Relaxed structures from a DFT study of the Σ5 (210)[001] symmetric tilt grain boundary in CsCl-type RhAl

They can include metastable forms and reference structures, such as a clean host or a free molecule. Learned potentials proposed many of the starting structures, and made any amorphous part.

One form of the boundary (38 Al and 38 Rh atoms), relaxed in r2SCAN:
76
Lattice="5.9571 0 0 2.9785 6.6602 0 0 0 26.1496" pbc="T T T"
Al 2.985 1.18 0.374
Al 5.951 1.18 0.374
Rh 1.489 3.177 1.049
Rh 4.468 3.169 1.057
Al 2.973 5.171 1.691
Al 5.963 5.171 1.691
Rh 1.489 0.545 2.346
Rh 4.468 0.52 2.38
Al 2.98 2.505 3.112
Al 5.956 2.505 3.112
Rh 4.468 4.528 3.65
Rh 7.446 4.554 3.713
Al 3.032 6.554 4.33
Al 5.904 6.554 4.33
Rh 1.489 1.89 5.105
Rh 4.468 1.706 5.159
Al 3.049 3.842 5.639
Al 5.887 3.842 5.639
Rh 4.468 5.934 6.234
Al 7.446 5.999 6.496
Rh 7.446 3.579 7.538
Rh 4.468 3.456 7.614
Al 2.928 1.439 7.772
Al 6.008 1.439 7.772
Rh 4.468 6.191 8.862
Rh 7.446 6.239 8.865
Al 2.973 4.211 9.47
Al 5.963 4.211 9.47
Rh 1.489 2.181 10.098
Rh 4.468 2.162 10.133
Al 2.966 0.202 10.764
Al 5.97 0.202 10.764
Rh 4.468 4.841 11.492
Rh 7.446 4.838 11.488
Al 2.982 2.826 12.079
Al 5.954 2.826 12.079
Rh 1.489 0.834 12.794
Rh 4.468 0.824 12.795
Al 2.985 5.48 13.449
Al 5.951 5.48 13.449
Rh 4.468 3.492 14.132
Rh 7.446 3.483 14.124
Al 2.973 1.489 14.765
Al 5.963 1.489 14.765
Rh 7.446 6.115 15.421
Rh 4.468 6.141 15.455
Al 2.98 4.155 16.187
Al 5.956 4.155 16.187
Rh 4.468 2.132 16.725
Rh 1.489 2.106 16.788
Al 3.032 0.106 17.405
Al 5.904 0.106 17.405
Rh 7.446 4.77 18.18
Rh 4.468 4.955 18.234
Al 3.049 2.818 18.714
Al 5.887 2.818 18.714
Rh 4.468 0.726 19.309
Al 1.489 0.661 19.571
Rh 1.489 3.081 20.613
Rh 4.468 3.204 20.688
Al 2.928 5.221 20.847
Al 6.008 5.221 20.847
Rh 1.489 0.421 21.939
Rh 4.468 0.469 21.936
Al 2.973 2.449 22.545
Al 5.963 2.449 22.545
Rh 4.468 4.498 23.208
Rh 7.446 4.479 23.173
Al 2.966 6.459 23.839
Al 5.97 6.459 23.839
Rh 1.489 1.822 24.563
Rh 4.468 1.819 24.567
Al 2.982 3.835 25.153
Al 5.954 3.835 25.153
Rh 4.468 5.836 25.87
Rh 7.446 5.826 25.869

One form of the boundary (RhAl), relaxed in r2SCAN:
{"group": "Pmn2_1", "cell": {"a": 2.979, "b": 6.66, "c": 30.42}, "sites": [["Al", "2a", 0, 0.0504, 0.9898], ["Al", "2a", 0, 0.0568, 0.2109], ["Al", "2a", 0, 0.2476, 0.8512], ["Al", "2a", 0, 0.2514, 0.0782], ["Al", "2a", 0, 0.4451, 0.9452], ["Al", "2a", 0, 0.4538, 0.1669], ["Al", "2a", 0, 0.6493, 0.0347], ["Al", "2a", 0, 0.651, 0.2555], ["Al", "2a", 0, 0.6695, 0.8128], ["Al", "2a", 0, 0.8397, 0.9045], ["Al", "2a", 0, 0.8532, 0.1222], ["Rh", "2a", 0, 0.0492, 0.5561], ["Rh", "2a", 0, 0.0589, 0.3436], ["Rh", "2a", 0, 0.0595, 0.7716], ["Rh", "2a", 0, 0.2456, 0.686], ["Rh", "2a", 0, 0.2542, 0.4694], ["Rh", "2a", 0, 0.4483, 0.6], ["Rh", "2a", 0, 0.4652, 0.3788], ["Rh", "2a", 0, 0.6408, 0.7311], ["Rh", "2a", 0, 0.6498, 0.5128], ["Rh", "2a", 0, 0.8458, 0.6434], ["Rh", "2a", 0, 0.8509, 0.4258]]}

One form of the boundary (52 Al and 52 Rh atoms), relaxed in r2SCAN:
104
Lattice="5.9571 -6.6602 0 2.9785 6.6602 0 0 0 23.897" pbc="T T T"
Rh 5.929 -5.195 0.322
Rh 5.973 1.471 0.327
Rh 2.974 1.462 0.354
Al 4.465 -3.179 0.955
Al 7.432 -3.171 0.986
Al 4.468 3.495 0.996
Rh 2.976 -1.166 1.612
Rh 5.952 -1.173 1.609
Rh 2.97 5.505 1.64
Al 4.487 0.815 2.35
Al 1.469 0.814 2.359
Al 7.431 0.816 2.364
Rh 5.947 -3.836 2.949
Rh 2.966 2.831 2.948
Rh 5.965 2.839 2.95
Al 4.489 -1.799 3.618
Al 7.419 -1.803 3.618
Al 4.458 4.853 3.63
Rh 5.943 -6.475 4.335
Rh 2.971 0.171 4.313
Rh 5.961 0.162 4.339
Al 4.465 2.138 4.909
Al 4.48 -4.468 5.015
Al 1.467 2.197 5.004
Rh 3.014 -2.43 5.529
Rh 2.935 4.231 5.524
Rh 5.953 -2.435 5.581
Al 1.464 -0.486 6.446
Al 4.434 -0.585 6.725
Al 7.488 -0.585 6.74
Rh 2.969 1.484 6.939
Rh 5.958 1.475 6.931
Rh 5.956 -5.139 6.975
Al 4.461 3.463 7.171
Al 5.951 -2.662 8.022
Rh 3.435 -2.603 8.341
Rh 2.504 4.091 8.324
Al 4.439 -4.854 8.944
Al 1.512 1.82 8.949
Al 4.499 1.712 9.013
Rh 5.971 -0.312 9.42
Rh 2.991 -0.147 9.578
Rh 2.965 6.559 9.568
Al 4.455 4.518 10.069
Al 4.496 -2.109 10.417
Al 7.435 -2.107 10.418
Rh 2.983 2.549 10.916
Rh 5.969 2.535 10.918
Rh 5.959 -4.137 10.963
Al 1.495 0.498 11.527
Al 4.478 0.504 11.526
Al 7.442 0.503 11.521
Rh 2.963 -1.471 12.275
Rh 5.961 -1.462 12.302
Rh 3.007 5.195 12.27
Al 4.468 -3.495 12.944
Al 1.503 3.171 12.935
Al 4.47 3.179 12.903
Rh 5.966 -5.505 13.588
Rh 2.983 1.173 13.558
Rh 5.96 1.166 13.561
Al 1.504 -0.816 14.312
Al 4.449 -0.815 14.298
Al 7.466 -0.814 14.307
Rh 2.971 -2.839 14.899
Rh 5.97 -2.831 14.897
Rh 2.989 3.836 14.898
Al 4.478 -4.853 15.579
Al 1.517 1.803 15.567
Al 4.446 1.799 15.566
Rh 2.975 -0.162 16.287
Rh 5.965 -0.171 16.261
Rh 2.993 6.475 16.284
Al 4.47 -2.138 16.858
Al 7.468 -2.197 16.953
Al 4.456 4.468 16.964
Rh 6.001 -4.231 17.473
Rh 2.983 2.435 17.53
Rh 5.922 2.43 17.477
Al 7.472 0.486 18.394
Al 1.448 0.585 18.688
Al 4.502 0.585 18.674
Rh 2.978 -1.475 18.879
Rh 5.966 -1.484 18.888
Rh 2.98 5.139 18.923
Al 4.474 -3.463 19.12
Al 2.985 2.662 19.97
Rh 6.432 -4.091 20.272
Rh 5.501 2.603 20.29
Al 7.423 -1.82 20.898
Al 4.497 4.854 20.893
Al 4.437 -1.712 20.961
Rh 2.964 0.312 21.368
Rh 5.971 -6.559 21.516
Rh 5.945 0.147 21.526
Al 4.481 -4.518 22.018
Al 1.5 2.107 22.367
Al 4.44 2.109 22.365
Rh 2.967 -2.535 22.866
Rh 5.953 -2.549 22.864
Rh 2.977 4.137 22.912
Al 1.493 -0.503 23.47
Al 4.458 -0.504 23.474
Al 7.441 -0.498 23.476

One form of the boundary (RhAl), relaxed in r2SCAN:
{"group": "Pmc2_1", "cell": {"a": 2.979, "b": 6.66, "c": 30.472}, "sites": [["Al", "2a", 0, 0.0238, 0.9956], ["Al", "2a", 0, 0.0321, 0.217], ["Al", "2a", 0, 0.1736, 0.6272], ["Al", "2a", 0, 0.1916, 0.4117], ["Al", "2a", 0, 0.2245, 0.0841], ["Al", "2a", 0, 0.2261, 0.8532], ["Al", "2a", 0, 0.3281, 0.3151], ["Al", "2a", 0, 0.3597, 0.7565], ["Al", "2a", 0, 0.3793, 0.541], ["Al", "2a", 0, 0.4166, 0.9502], ["Al", "2a", 0, 0.4241, 0.1737], ["Rh", "2b", 0.5, 0.0758, 0.5622], ["Rh", "2b", 0.5, 0.0858, 0.7774], ["Rh", "2b", 0.5, 0.0859, 0.3526], ["Rh", "2b", 0.5, 0.121, 0.9321], ["Rh", "2b", 0.5, 0.1274, 0.1501], ["Rh", "2b", 0.5, 0.2723, 0.6907], ["Rh", "2b", 0.5, 0.2827, 0.4762], ["Rh", "2b", 0.5, 0.3228, 0.0188], ["Rh", "2b", 0.5, 0.3357, 0.2412], ["Rh", "2b", 0.5, 0.4769, 0.6061], ["Rh", "2b", 0.5, 0.4915, 0.3845]]}

One form of the boundary (RhAl), relaxed in r2SCAN:
{"group": "Pmc2_1", "cell": {"a": 2.979, "b": 6.66, "c": 25.591}, "sites": [["Al", "2b", 0.5, 0.0014, 0.6718], ["Al", "2b", 0.5, 0.0156, 0.4064], ["Al", "2b", 0.5, 0.1901, 0.2876], ["Al", "2b", 0.5, 0.1907, 0.0142], ["Al", "2b", 0.5, 0.2066, 0.5651], ["Al", "2b", 0.5, 0.3741, 0.8591], ["Al", "2b", 0.5, 0.3934, 0.1195], ["Al", "2b", 0.5, 0.397, 0.7193], ["Al", "2b", 0.5, 0.409, 0.4605], ["Rh", "2a", 0, 0.0767, 0.8314], ["Rh", "2a", 0, 0.0944, 0.0917], ["Rh", "2a", 0, 0.1084, 0.4881], ["Rh", "2a", 0, 0.285, 0.1958], ["Rh", "2a", 0, 0.2866, 0.9375], ["Rh", "2a", 0, 0.2974, 0.6437], ["Rh", "2a", 0, 0.313, 0.3855], ["Rh", "2a", 0, 0.4921, 0.0403], ["Rh", "2a", 0, 0.4985, 0.7893]]}

The cleaved cell (38 Al and 38 Rh atoms), relaxed in r2SCAN:
76
Lattice="5.9571 0 0 2.9785 6.6602 0 0 0 39.1496" pbc="T T F"
Al 5.972 5.341 6.89
Rh 4.463 3.498 7.508
Rh 7.487 3.499 7.508
Al 5.975 1.567 7.933
Al 2.996 1.518 7.992
Rh 4.479 6.256 8.666
Rh 7.469 6.258 8.663
Al 2.996 4.248 9.317
Al 5.975 4.172 9.358
Rh 1.511 2.181 10.081
Rh 4.48 2.182 10.08
Al 2.996 0.171 10.626
Al 5.974 0.193 10.656
Rh 4.484 4.843 11.371
Rh 7.465 4.846 11.366
Al 2.996 2.842 12.021
Al 5.974 2.84 12.026
Rh 1.511 0.827 12.696
Rh 4.482 0.829 12.694
Al 3.002 5.486 13.343
Al 5.97 5.484 13.341
Rh 4.485 3.498 14.047
Rh 7.465 3.493 14.037
Al 2.99 1.488 14.671
Al 5.982 1.486 14.667
Rh 7.463 6.119 15.322
Rh 4.487 6.14 15.357
Al 2.999 4.16 16.101
Al 5.974 4.159 16.1
Rh 4.487 2.132 16.63
Rh 1.508 2.108 16.692
Al 3.049 0.109 17.313
Al 5.923 0.107 17.308
Rh 7.465 4.773 18.084
Rh 4.487 4.956 18.138
Al 3.069 2.815 18.624
Al 5.908 2.819 18.622
Rh 4.492 0.726 19.213
Al 1.495 0.661 19.48
Rh 1.513 3.091 20.519
Rh 4.493 3.209 20.594
Al 2.957 5.223 20.778
Al 6.031 5.229 20.766
Rh 1.519 0.433 21.848
Rh 4.497 0.481 21.845
Al 2.999 2.46 22.452
Al 5.991 2.46 22.454
Rh 4.497 4.51 23.109
Rh 7.475 4.492 23.077
Al 2.996 6.474 23.749
Al 5.998 6.474 23.749
Rh 1.518 1.836 24.471
Rh 4.496 1.834 24.477
Al 3.011 3.852 25.057
Al 5.982 3.851 25.058
Rh 4.497 5.849 25.768
Rh 7.475 5.839 25.765
Al 3.009 1.19 26.449
Al 5.985 1.19 26.449
Rh 1.518 3.201 27.092
Rh 4.497 3.201 27.103
Al 3.001 5.204 27.764
Al 5.993 5.204 27.764
Rh 1.519 0.537 28.414
Rh 4.497 0.528 28.416
Al 2.995 2.542 29.116
Al 5.999 2.542 29.116
Rh 4.497 4.573 29.698
Rh 7.476 4.599 29.769
Al 2.999 6.578 30.531
Al 5.995 6.578 30.531
Rh 4.497 1.896 30.992
Rh 1.519 1.949 31.056
Al 3.049 3.811 31.712
Al 5.945 3.81 31.712
Rh 4.497 5.711 32.259
